Relaxed structures from a DFT study of a free-standing (011) film of 8 cation layers cut from polar orthorhombic (Pca21) HfO2; polar axis c, at -1.5% biaxial strain, with 1 × (OH⁻ added on the positive face and H⁺ added on the negative face) per 36 Å² cell

They can include metastable forms, forms that only their symmetry keeps from distorting, and reference structures, such as a clean host or a free molecule. Many lattices were held, and may come from another functional. Learned potentials proposed many of the starting structures, and made any amorphous part.

A film (2 H, 16 Hf and 33 O atoms), relaxed in r2SCAN+rVV10:
51
Lattice="5.1464 0 0 0 7.0018 0 0 0 30" pbc="T T F"
H 4.617 0.005 7.01
O 5.038 6.597 7.765
O 3.959 1.759 9.518
Hf 0.117 0.181 9.608
O 1.339 1.828 9.593
O 0.887 5.235 10.018
Hf 0.034 3.371 10.135
O 3.469 4.362 10.083
Hf 2.716 1.692 11.163
O 3.874 6.865 11.189
Hf 2.411 5.332 11.421
O 1.283 0.215 11.549
O 1.616 3.368 11.832
O 4.408 2.643 11.888
O 3.822 5.079 13.057
Hf 4.954 6.988 13.108
O 3.163 0.966 13.425
Hf 0.173 3.588 13.44
O 1.264 5.409 13.362
O 0.656 1.588 14.017
O 3.9 3.341 14.927
Hf 2.76 5.208 14.938
Hf 2.416 1.753 15.116
O 1.352 3.657 15.216
O 4.52 6.304 15.175
O 1.926 6.819 15.803
O 3.798 1.585 16.723
Hf 4.965 3.417 16.825
Hf 0.157 0.028 16.904
O 1.224 1.878 17.014
O 3.222 4.568 16.992
O 0.657 5.084 17.565
O 3.914 6.813 18.493
Hf 2.733 1.691 18.57
Hf 2.397 5.242 18.701
O 1.345 0.113 18.813
O 4.463 2.853 18.85
O 1.864 3.322 19.381
O 3.772 5.09 20.333
Hf 4.977 6.893 20.318
O 3.249 1.063 20.556
O 1.226 5.364 20.636
Hf 0.106 3.52 20.698
O 0.677 1.551 21.114
Hf 2.684 5.126 22.121
Hf 2.369 1.721 22.193
O 3.828 3.269 22.195
O 4.533 6.278 22.356
O 1.398 3.578 22.471
H 0.128 6.456 22.96
O 2.051 6.892 22.99

A film (2 H, 16 Hf and 33 O atoms), relaxed in r2SCAN+rVV10:
51
Lattice="5.1464 0 0 0 7.0018 0 0 0 29.9" pbc="T T F"
H 0.226 6.081 7.003
O 5.071 6.713 7.652
O 3.963 1.777 9.437
Hf 0.128 0.201 9.511
O 1.347 1.85 9.504
O 0.895 5.239 9.906
O 3.477 4.381 9.983
Hf 0.037 3.378 10.055
Hf 2.717 1.7 11.072
O 3.871 6.874 11.093
Hf 2.412 5.34 11.319
O 1.271 0.221 11.437
O 1.614 3.38 11.74
O 4.401 2.657 11.805
O 3.821 5.091 12.962
Hf 4.95 6.998 13.01
O 3.156 0.97 13.33
Hf 0.173 3.602 13.35
O 1.264 5.425 13.266
O 0.654 1.598 13.92
O 3.897 3.352 14.833
Hf 2.758 5.221 14.842
Hf 2.414 1.763 15.021
O 1.351 3.669 15.123
O 4.519 6.315 15.08
O 1.925 6.83 15.71
O 3.796 1.596 16.628
Hf 4.962 3.429 16.731
Hf 0.155 0.038 16.81
O 1.222 1.889 16.919
O 3.22 4.581 16.897
O 0.655 5.095 17.47
O 3.912 6.825 18.399
Hf 2.732 1.702 18.475
Hf 2.395 5.253 18.606
O 1.344 0.124 18.719
O 4.461 2.865 18.755
O 1.862 3.334 19.285
O 3.77 5.101 20.239
Hf 4.976 6.904 20.223
O 3.248 1.075 20.462
O 1.225 5.376 20.542
Hf 0.105 3.532 20.603
O 0.677 1.563 21.017
Hf 2.682 5.138 22.027
Hf 2.368 1.732 22.098
O 3.827 3.281 22.101
O 4.531 6.291 22.261
O 1.397 3.59 22.376
H 0.126 6.469 22.866
O 2.05 6.904 22.897

A film (2 H, 16 Hf and 33 O atoms), relaxed in r2SCAN+rVV10:
51
Lattice="5.1464 0 0 0 7.0018 0 0 0 30.1" pbc="T T F"
H 4.596 0.002 7.021
O 5.022 6.594 7.773
O 3.953 1.759 9.523
Hf 0.111 0.179 9.614
O 1.332 1.827 9.599
O 0.884 5.234 10.02
Hf 0.028 3.371 10.139
O 3.466 4.366 10.086
Hf 2.71 1.69 11.168
O 3.87 6.865 11.194
Hf 2.407 5.331 11.425
O 1.277 0.213 11.554
O 1.61 3.367 11.835
O 4.4 2.646 11.892
O 3.818 5.08 13.061
Hf 4.951 6.985 13.114
O 3.158 0.96 13.426
Hf 0.169 3.588 13.443
O 1.261 5.409 13.366
O 0.651 1.589 14.015
O 3.894 3.341 14.93
Hf 2.758 5.211 14.942
Hf 2.41 1.749 15.112
O 1.351 3.657 15.217
O 4.519 6.303 15.185
O 1.918 6.818 15.808
O 3.797 1.574 16.713
Hf 4.964 3.418 16.82
Hf 0.155 0.023 16.926
O 1.218 1.874 17.007
O 3.222 4.58 16.997
O 0.657 5.082 17.562
Hf 2.732 1.69 18.541
O 3.911 6.815 18.527
Hf 2.389 5.252 18.697
O 1.352 0.104 18.831
O 4.484 2.844 18.82
O 1.864 3.338 19.355
O 3.797 5.017 20.314
Hf 4.925 6.877 20.397
O 3.297 1.207 20.506
Hf 0.166 3.448 20.67
O 1.216 5.354 20.725
O 0.771 1.499 21.117
Hf 2.777 5.063 22.098
Hf 2.477 1.678 22.207
O 3.913 3.277 22.238
O 4.191 6.556 22.34
O 1.482 3.46 22.458
H 0.788 6.752 23.076
O 1.772 6.829 23.079
